Relaxed crystal structures

ZrTiMo (P4/nmm), relaxed in r2SCAN:
{"group": "P4/nmm", "origin": 2, "cell": {"a": 3.309, "c": 10.121}, "sites": [["Zr", "2c", 0.25, 0.25, 0.1118], ["Mo", "2c", 0.25, 0.25, 0.7241], ["Ti", "2c", 0.25, 0.25, 0.41]]}

Zr4MoZn3 (Im-3m), relaxed in r2SCAN:
{"group": "Im-3m", "cell": {"a": 6.662}, "sites": [["Zr", "8c", 0.25, 0.25, 0.25], ["Mo", "2a", 0, 0, 0], ["Zn", "6b", 0, 0.5, 0.5]]}

Zr4MoZn3 (Cmmm), relaxed in r2SCAN:
{"group": "Cmmm", "cell": {"a": 13.136, "b": 6.547, "c": 3.442}, "sites": [["Zr", "8q", 0.1233, 0.2465, 0.5], ["Mo", "2a", 0, 0, 0], ["Zn", "2b", 0.5, 0, 0], ["Zn", "4g", 0.2487, 0, 0]]}
